Relaxed structures: P42/mnm MgF2(110) on I41/amd ZrSiO4(100)

2 cells of MgF2(110) on 1 of ZrSiO4(100), with [001] along [001]; the film is strained by +1.8% and −1.1% in the plane and +0.3% along its normal. The learned potential PET-MAD placed the film on the substrate, for up to three pairs of terminations. DFT then relaxed up to 6 Å on each side of the interface, with the rest of the substrate held and the rest of the film rigid, and the same atoms of each slab alone.

The interface (48 F, 24 Mg, 48 O, 12 Si and 12 Zr atoms), relaxed in r2SCAN+rVV10:
144
Lattice="5.9897 0 0 0 6.6055 0 0 0 53.76" pbc="T T F"
O 4.749 3.301 7.454
O 5.731 6.604 7.452
O 3.387 1.187 8.498
O 1.107 2.111 8.496
Si 5.958 3.301 8.511
O 1.106 4.492 8.495
O 3.385 5.413 8.495
Si 4.524 6.603 8.512
Zr 3.065 3.301 8.673
Zr 1.425 6.603 8.672
O 4.981 3.302 9.86
O 5.503 6.604 9.859
O 2.592 3.302 10.709
O 1.899 6.604 10.71
Zr 5.971 0 11.923
O 4.055 1.22 11.93
O 0.436 2.082 11.93
Si 1.505 3.302 11.926
Zr 4.512 3.303 11.923
O 0.436 4.522 11.931
O 4.056 5.385 11.931
Si 2.987 6.604 11.926
O 1.922 0 13.145
O 2.571 3.303 13.145
O 5.565 0 14.011
O 4.917 3.303 14.011
Zr 1.497 0 15.229
Si 4.492 0 15.229
O 3.419 1.218 15.229
O 1.073 2.085 15.229
Si 0 3.303 15.229
Zr 2.995 3.303 15.229
O 1.073 4.521 15.229
O 3.419 5.387 15.229
O 5.565 0 16.447
O 4.917 3.303 16.447
O 1.922 0 17.314
O 2.571 3.303 17.314
Zr 0 0 18.532
Si 2.995 0 18.532
O 4.068 1.218 18.532
O 0.424 2.085 18.532
Si 1.497 3.303 18.532
Zr 4.492 3.303 18.532
O 0.424 4.521 18.532
O 4.068 5.387 18.532
O 1.922 0 19.75
O 2.571 3.303 19.75
O 5.565 0 20.617
O 4.917 3.303 20.617
Zr 1.507 0 21.838
Si 4.505 0 21.846
O 3.437 1.226 21.836
O 1.073 2.087 21.834
Si 0.004 3.302 21.821
Zr 2.977 3.304 21.838
O 1.072 4.518 21.829
O 3.436 5.381 21.834
O 4.916 3.304 23.047
O 5.594 6.6 23.055
O 2.535 3.323 23.944
O 1.971 6.597 23.874
O 4.086 1.212 25.112
Zr 4.498 3.281 25.056
O 4.141 5.396 25.159
Zr 0.063 6.585 25.158
Si 3.011 6.58 25.154
O 0.459 2.089 25.286
Si 1.57 3.3 25.278
O 0.387 4.444 25.324
O 1.841 6.428 26.24
O 2.773 3.355 26.376
F 5.711 0.239 27.277
F 3.197 1.036 27.702
Mg 1.549 0.29 28.343
F 4.444 4.877 28.448
Mg 2.971 3.383 28.483
F 1.539 4.877 28.508
F 1.284 2.332 28.601
Mg 4.505 0.347 28.825
F 4.684 2.416 28.848
Mg 0.015 3.775 28.891
F 0.104 0.151 29.899
F 2.953 0.18 29.994
F 2.984 3.56 30.592
F 0.033 3.716 30.755
Mg 0.038 0.246 31.921
Mg 3.002 0.266 31.94
F 1.506 1.582 31.939
F 4.528 1.567 31.876
Mg 4.485 3.571 31.947
F 4.505 5.571 31.943
Mg 1.537 3.577 31.973
F 1.529 5.562 32.013
F 0.019 3.563 33.242
F 3.014 3.563 33.242
F 0.019 0.257 33.924
F 3.014 0.257 33.924
Mg 1.516 0.259 35.21
Mg 4.511 0.259 35.21
F 1.517 2.252 35.207
F 4.511 2.252 35.207
Mg 0.019 3.562 35.21
Mg 3.014 3.562 35.21
F 1.516 4.871 35.213
F 4.511 4.871 35.213
F 0.019 0.26 36.496
F 3.014 0.26 36.496
F 0.019 3.56 37.178
F 3.014 3.56 37.178
Mg 0.019 0.259 38.464
Mg 3.014 0.259 38.464
F 1.516 1.568 38.467
F 4.511 1.568 38.467
Mg 1.516 3.562 38.464
Mg 4.511 3.562 38.464
F 1.517 5.555 38.461
F 4.511 5.555 38.461
F 0.019 3.563 39.75
F 3.014 3.563 39.75
F 0.019 0.257 40.432
F 3.014 0.257 40.432
Mg 1.516 0.26 41.69
Mg 4.511 0.26 41.69
F 1.517 2.249 41.733
F 4.512 2.249 41.733
F 1.517 4.876 41.74
F 4.512 4.876 41.74
Mg 0.019 3.562 41.766
Mg 3.014 3.562 41.766
F 0.019 0.262 42.991
F 3.014 0.262 42.991
F 0.018 3.559 43.742
F 3.013 3.559 43.742
Mg 0.02 0.259 44.902
Mg 3.015 0.259 44.902
F 1.518 1.504 45.115
F 4.512 1.504 45.115
Mg 1.515 3.561 45.147
Mg 4.51 3.561 45.147
F 1.517 5.618 45.108
F 4.512 5.618 45.108
F 0.017 3.567 46.307
F 3.012 3.567 46.307

The strained slab of P42/mnm MgF2(110) alone (48 F and 24 Mg atoms), relaxed in r2SCAN+rVV10:
72
Lattice="5.9897 0 0 0 6.6055 0 0 0 32" pbc="T T F"
F 0.021 0.265 6.533
F 3.015 0.264 6.533
Mg 1.518 0.263 7.677
Mg 4.513 0.263 7.678
F 1.519 2.321 7.736
F 4.513 2.321 7.736
F 1.518 4.811 7.732
F 4.513 4.811 7.732
Mg 0.021 3.566 7.929
Mg 3.016 3.567 7.929
F 0.021 0.263 9.097
F 3.015 0.262 9.097
F 0.021 3.567 9.845
F 3.016 3.567 9.845
Mg 0.021 0.264 11.069
Mg 3.016 0.264 11.069
F 1.519 1.577 11.107
F 4.513 1.577 11.107
Mg 1.518 3.567 11.144
Mg 4.513 3.567 11.144
F 1.518 5.556 11.108
F 4.513 5.556 11.108
F 0.021 3.568 12.404
F 3.016 3.568 12.404
F 0.021 0.262 13.087
F 3.016 0.262 13.087
Mg 1.518 0.264 14.372
Mg 4.513 0.264 14.372
F 1.518 2.257 14.369
F 4.513 2.257 14.369
Mg 0.021 3.567 14.372
Mg 3.016 3.567 14.372
F 1.518 4.876 14.376
F 4.513 4.876 14.376
F 0.021 0.265 15.658
F 3.016 0.265 15.658
F 0.021 3.565 16.341
F 3.016 3.565 16.341
Mg 0.021 0.264 17.626
Mg 3.016 0.264 17.626
F 1.518 1.573 17.63
F 4.513 1.573 17.63
Mg 1.518 3.567 17.626
Mg 4.513 3.567 17.626
F 1.518 5.56 17.623
F 4.513 5.56 17.623
F 0.021 3.568 18.912
F 3.016 3.568 18.912
F 0.021 0.262 19.595
F 3.016 0.262 19.595
Mg 1.518 0.265 20.852
Mg 4.513 0.265 20.852
F 1.519 2.254 20.895
F 4.514 2.254 20.895
Mg 0.021 3.567 20.928
Mg 3.016 3.567 20.928
F 1.519 4.881 20.903
F 4.513 4.881 20.903
F 0.021 0.267 22.153
F 3.016 0.267 22.153
F 0.02 3.564 22.904
F 3.014 3.564 22.904
Mg 0.022 0.264 24.064
Mg 3.017 0.264 24.064
F 1.519 1.51 24.278
F 4.514 1.51 24.278
Mg 1.517 3.566 24.309
Mg 4.512 3.566 24.309
F 1.519 5.623 24.27
F 4.514 5.623 24.27
F 0.019 3.572 25.469
F 3.014 3.572 25.469
